Relaxed crystal structures

Zr3MoN6 (Cmc21), relaxed in r2SCAN:
{"group": "Cmc2_1", "cell": {"a": 8.578, "b": 10.913, "c": 5.312}, "sites": [["Zr", "4a", 0, 0.0954, 0], ["Zr", "8b", 0.1948, 0.4041, 0.0527], ["Mo", "4a", 0, 0.299, 0.5826], ["N", "4a", 0, 0.2869, 0.2293], ["N", "4a", 0, 0.4571, 0.7213], ["N", "8b", 0.1617, 0.0186, 0.2771], ["N", "8b", 0.1628, 0.2305, 0.754]]}
